Relaxed structures: R-3m CdCl2(0001) on R-3m Bi2Te3(0001)

4 cells of CdCl2(0001) on 3 of Bi2Te3(0001), with [11-20] along [10-10]; the film is strained by −0.9% and −0.9% in the plane and +1.2% along its normal. The learned potential PET-MAD placed the film on the substrate, for up to three pairs of terminations. DFT then relaxed up to 6 Å on each side of the interface, with the rest of the substrate held and the rest of the film rigid, and the same atoms of each slab alone.

The interface (18 Bi, 16 Cd, 32 Cl and 27 Te atoms), relaxed in r2SCAN+rVV10:
93
Lattice="0 7.6092 0 -6.5898 -3.8046 0 0 0 67.2" pbc="T T F"
Te -6.583 -3.8 7.346
Te -4.386 0.005 7.346
Te -2.189 3.81 7.346
Bi -4.386 -2.531 9.054
Bi -6.583 1.273 9.054
Bi -2.19 1.273 9.054
Te -6.586 -1.264 11.118
Te -2.193 -1.264 11.118
Te -4.39 2.54 11.118
Bi -4.393 0 13.154
Bi 0 0 13.154
Bi -2.197 3.805 13.154
Te -4.393 -2.536 14.873
Te -2.197 1.268 14.873
Te 0 5.073 14.873
Te -2.197 -1.268 17.886
Te -4.393 2.536 17.886
Te 0 2.536 17.886
Bi -4.393 0 19.605
Bi 0 0 19.605
Bi -2.197 3.805 19.605
Te -4.393 -2.536 21.643
Te -2.197 1.268 21.643
Te 0 5.073 21.643
Bi -2.197 -1.268 23.681
Bi -4.393 2.536 23.681
Bi 0 2.536 23.681
Te -4.393 0 25.4
Te 0 0 25.4
Te -2.197 3.805 25.4
Te -4.393 -2.536 28.413
Te -2.197 1.268 28.413
Te 0 5.073 28.413
Bi -2.197 -1.268 30.132
Bi -4.393 2.536 30.132
Bi 0 2.536 30.132
Te -4.395 0.011 32.17
Te -0.009 -0.005 32.175
Te -2.191 3.796 32.172
Bi -4.396 -2.534 34.193
Bi -2.2 1.262 34.219
Bi -0.008 5.07 34.218
Te -6.576 -1.285 35.911
Te -4.4 2.561 35.904
Te -2.216 6.327 35.921
Cl -4.242 -2.343 39.35
Cl -0.921 -0.418 39.369
Cl -4.225 1.427 39.391
Cl -0.965 3.381 39.383
Cd -5.342 -0.45 40.827
Cd -2.035 1.463 40.845
Cd -5.324 3.361 40.812
Cd -2.045 5.283 40.809
Cl -6.425 -2.342 42.281
Cl -3.134 -0.45 42.279
Cl -6.435 1.466 42.267
Cl -3.145 3.372 42.275
Cl -5.333 -0.438 45.233
Cl -2.038 1.464 45.233
Cl -5.333 3.367 45.233
Cl -2.038 5.269 45.233
Cd -6.431 -2.34 46.689
Cd -3.136 -0.438 46.689
Cd -6.431 1.464 46.689
Cd -3.136 3.367 46.689
Cl -4.234 -2.34 48.146
Cl -0.94 -0.438 48.146
Cl -4.234 1.464 48.146
Cl -0.94 3.367 48.146
Cl -6.431 -2.34 51.093
Cl -3.136 -0.438 51.093
Cl -6.431 1.464 51.093
Cl -3.136 3.367 51.093
Cd -4.234 -2.34 52.55
Cd -0.94 -0.438 52.55
Cd -4.234 1.464 52.55
Cd -0.94 3.367 52.55
Cl -5.333 -0.438 54.006
Cl -2.038 1.464 54.006
Cl -5.333 3.367 54.006
Cl -2.038 5.269 54.006
Cl -4.235 -2.341 56.955
Cl -0.94 -0.439 56.955
Cl -4.235 1.464 56.955
Cl -0.94 3.366 56.955
Cd -5.335 -0.44 58.409
Cd -2.04 1.462 58.409
Cd -5.335 3.364 58.409
Cd -2.04 5.266 58.409
Cl -6.435 -2.344 59.869
Cl -3.14 -0.442 59.869
Cl -6.435 1.461 59.869
Cl -3.14 3.363 59.869

The strained slab of R-3m CdCl2(0001) alone (16 Cd and 32 Cl atoms), relaxed in r2SCAN+rVV10:
48
Lattice="0 7.6092 0 -6.5898 -3.8046 0 0 0 33.6" pbc="T T F"
Cl -4.235 -2.339 6.537
Cl -0.94 -0.437 6.537
Cl -4.235 1.465 6.537
Cl -0.94 3.368 6.537
Cd -5.333 -0.437 7.999
Cd -2.038 1.465 7.999
Cd -5.333 3.367 7.999
Cd -2.038 5.27 7.999
Cl -6.432 -2.341 9.454
Cl -3.137 -0.438 9.454
Cl -6.432 1.464 9.454
Cl -3.137 3.366 9.454
Cl -5.332 -0.438 12.428
Cl -2.037 1.465 12.428
Cl -5.332 3.367 12.428
Cl -2.037 5.269 12.428
Cd -6.43 -2.34 13.884
Cd -3.135 -0.438 13.884
Cd -6.43 1.465 13.884
Cd -3.135 3.367 13.884
Cl -4.233 -2.34 15.341
Cl -0.938 -0.438 15.341
Cl -4.233 1.465 15.341
Cl -0.938 3.367 15.341
Cl -6.43 -2.34 18.288
Cl -3.135 -0.438 18.288
Cl -6.43 1.465 18.288
Cl -3.135 3.367 18.288
Cd -4.233 -2.34 19.745
Cd -0.938 -0.438 19.745
Cd -4.233 1.465 19.745
Cd -0.938 3.367 19.745
Cl -5.332 -0.438 21.201
Cl -2.037 1.465 21.201
Cl -5.332 3.367 21.201
Cl -2.037 5.269 21.201
Cl -4.234 -2.341 24.15
Cl -0.939 -0.438 24.15
Cl -4.234 1.464 24.15
Cl -0.939 3.366 24.15
Cd -5.334 -0.44 25.604
Cd -2.039 1.462 25.604
Cd -5.334 3.365 25.604
Cd -2.039 5.267 25.604
Cl -6.434 -2.344 27.063
Cl -3.139 -0.441 27.063
Cl -6.434 1.461 27.063
Cl -3.139 3.363 27.063
